Relaxed surfaces of Y2WO6 (P212121)

Miller indices refer to the conventional cell with roughly a = 5.2 Å, b = 9.0 Å, c = 9.9 Å. A slab's termination, or an adsorbate's site, needn't be the most stable one. Unless it was free, the lattice is the bulk crystal's, which may come from another functional.

A (112) slab (144 O, 24 W and 48 Y atoms), relaxed in r2SCAN+rVV10 with the first 71 atoms held:
216
Lattice="10.4136 0 0 5.2058 13.3691 0 0 0 35.3394" pbc="T T F"
O 5.489 0.655 14.375
O 7.932 6.349 14.893
O 12.931 8.693 14.877
O 12.961 12.516 14.936
Y 15.181 13.05 14.945
O 5.156 5.931 15.016
W 13.16 10.523 14.971
O 9.2 1.844 15.057
O 4.381 2.974 15.18
O 11.773 5.288 15.531
W 6.442 7.346 15.614
O 9.164 12.061 15.623
O 2.352 0.867 15.795
Y 3.11 6.744 15.908
O 7.336 8.917 15.992
O 11.537 10.678 16.048
Y 2.287 3.169 16.069
Y 9.553 5.344 16.062
Y 9.43 9.82 16.106
O 6.388 11.976 16.051
Y 5.96 4.22 16.296
O 4.914 8.126 16.389
Y 11.21 13.022 16.352
O 9.833 7.579 16.565
O 14.026 10.602 16.697
O 8.105 3.828 16.795
W 8.971 2.102 16.872
O 10.594 3.188 16.93
W 7.878 12.784 16.978
O 9.695 0.383 17.125
O 3.625 4.864 17.084
Y 5.758 10.141 17.133
O 7.206 1.462 17.166
O 6.762 6.298 17.167
O 12.322 7.717 17.636
O 4.201 0.257 17.685
O 8.092 10.983 17.703
O 5.329 3.308 18.221
O 10.328 5.651 18.206
O 2.553 2.89 18.345
W 10.557 7.482 18.3
O 10.358 9.475 18.265
Y 12.578 10.008 18.273
O 11.803 12.171 18.386
O 6.984 13.301 18.509
O 9.17 2.246 18.86
W 3.839 4.304 18.943
O 6.561 9.02 18.952
O 4.955 11.194 19.124
Y 10.921 3.703 19.237
O 4.734 5.876 19.32
Y 10.098 0.128 19.398
Y 6.95 2.303 19.39
Y 6.828 6.778 19.435
O 8.934 7.637 19.377
O 3.785 8.934 19.379
Y 3.357 1.179 19.625
O 2.311 5.084 19.718
Y 8.607 9.981 19.681
O 7.23 4.537 19.893
O 11.423 7.561 20.026
O 5.502 0.786 20.124
W 11.574 12.43 20.201
O 7.991 0.147 20.258
W 5.275 9.743 20.307
O 1.022 1.823 20.412
O 4.16 3.257 20.495
Y 3.155 7.099 20.462
O 12.298 10.71 20.453
O 9.809 11.79 20.495
O 9.719 4.676 20.965
O 4.241 3.642 7.513
O 2.557 1.477 8.073
O 13.26 12.476 8.163
O 4.134 7.808 8.306
O 2.487 5.158 8.423
O 10.588 11.987 8.42
W 2.829 3.193 8.541
Y 4.719 5.702 8.46
O 9.554 8.791 8.698
O 6.762 11.362 8.744
O 9.168 4.808 8.987
W 11.877 13.112 9.144
O 7.405 1.521 9.167
O 7.161 6.961 9.159
Y 4.629 11.473 9.272
Y 8.365 12.871 9.275
O 11.497 3.332 9.413
O 6.336 4.546 9.359
Y 7.629 9.313 9.388
Y 9.378 2.581 9.614
Y 10.991 9.935 9.556
O 13.342 9.913 9.555
O 5.066 0.732 9.747
Y 11.169 5.75 9.736
O 9.919 0.326 9.884
W 3.767 8.281 10.017
O 3.686 3.145 10.128
W 7.818 5.57 10.109
O 5.368 9.329 10.19
O 12.333 7.711 10.363
O 8.938 10.985 10.445
Y 5.924 2.682 10.451
O 4.317 6.446 10.458
O 12.252 12.284 10.679
O 9.318 6.408 10.936
O 1.931 0.431 10.982
O 8.063 3.632 11.032
O 5.122 11.723 11.481
O 10.343 2.183 11.648
O 10.54 9.379 11.641
W 0.137 0.174 11.651
Y 2.127 2.679 11.714
O 11.783 4.883 11.709
O 7.748 9.008 11.652
O 6.965 5.961 11.774
O 3.932 8.403 12.064
O 6.592 1.705 12.341
W 9.053 10.394 12.309
O 4.945 3.887 12.462
Y 5.707 9.778 12.539
O 8.957 0.32 12.719
O 3.779 1.634 12.748
Y 4.909 6.217 12.659
Y 12.197 8.375 12.707
O 9.961 11.948 12.718
Y 8.499 7.23 12.892
Y 12.035 12.859 12.873
Y 8.587 2.746 13.035
O 7.505 11.191 13.033
O 12.445 10.61 13.241
O 1.022 0.286 13.355
O 10.689 6.865 13.406
W 11.569 5.178 13.543
W 5.27 2.474 13.646
O 2.779 6.249 13.578
O 6.213 7.902 13.73
O 1.876 3.442 13.802
O 9.813 4.515 13.848
Y 8.373 13.171 13.813
O 9.301 9.335 13.855
O 4.509 10.769 14.296
O 6.799 3.309 14.368
O 5.476 7.929 21.02
O 6.8 10.582 21.004
O 2.811 0.341 21.59
O 7.738 2.636 21.572
W 7.97 4.47 21.6
O 7.728 6.45 21.585
O 5.197 13.186 21.647
Y 9.983 7.017 21.67
O 9.201 9.159 21.756
O 4.385 10.208 21.856
W 1.243 1.216 22.246
O 11.792 12.576 22.201
O 3.926 5.974 22.301
O 12.651 8.114 22.46
Y 8.283 0.656 22.634
O 2.09 2.811 22.675
O 6.314 4.58 22.705
O 11.529 5.841 22.748
Y 12.703 10.445 22.721
Y 4.21 3.675 22.8
Y 9.64 12.712 22.808
O 10.104 1.999 23.022
Y 5.94 6.961 23.004
Y 5.947 11.466 22.958
O 8.82 4.694 23.335
O 4.738 1.514 23.392
O 8.14 11.208 23.408
W 2.611 6.674 23.646
W 8.879 9.456 23.564
O 10.627 10.515 23.617
O 14.115 12.153 23.742
O 1.554 0.163 23.8
Y 10.874 3.947 23.777
O 7.125 8.862 23.763
O 9.649 7.739 23.868
O 2.876 4.837 24.324
O 4.105 7.615 24.329
O 7.197 1.622 24.494
Y 7.29 3.97 24.744
O 13.087 10.162 24.948
O 5.118 3.434 25.033
O 6.504 6.055 25.022
O 5.589 10.931 25.05
O 10.169 12.969 25.106
O 12.112 7.025 25.201
W 5.214 1.429 25.28
O 9.117 9.68 25.514
O 1.257 3.139 25.703
O 9.166 3.235 25.658
W 14.295 11.62 25.679
Y 11.069 10.873 25.814
Y 1.855 0.11 26
O 3.55 1.681 26.106
Y 9.985 7.601 26.123
O 12.739 12.512 26.228
O 15.218 13.252 26.177
Y 3.343 4.075 26.319
Y 13.633 8.401 26.363
Y 6.993 9.827 26.358
Y 8.355 1.328 26.535
O 4.27 6.104 26.717
W 6.137 6.621 26.741
O 7.778 7.655 26.75
O 6.19 1.65 26.81
O 9.977 5.459 26.892
O 11.478 9.005 26.883
O 7.61 11.769 26.917
W 10.559 3.764 27.099
O 5.396 8.341 27.107
O 14.388 10.524 27.081
O 6.662 5.357 27.799
O 1.705 4.081 27.953
O 9.7 2.508 28.055
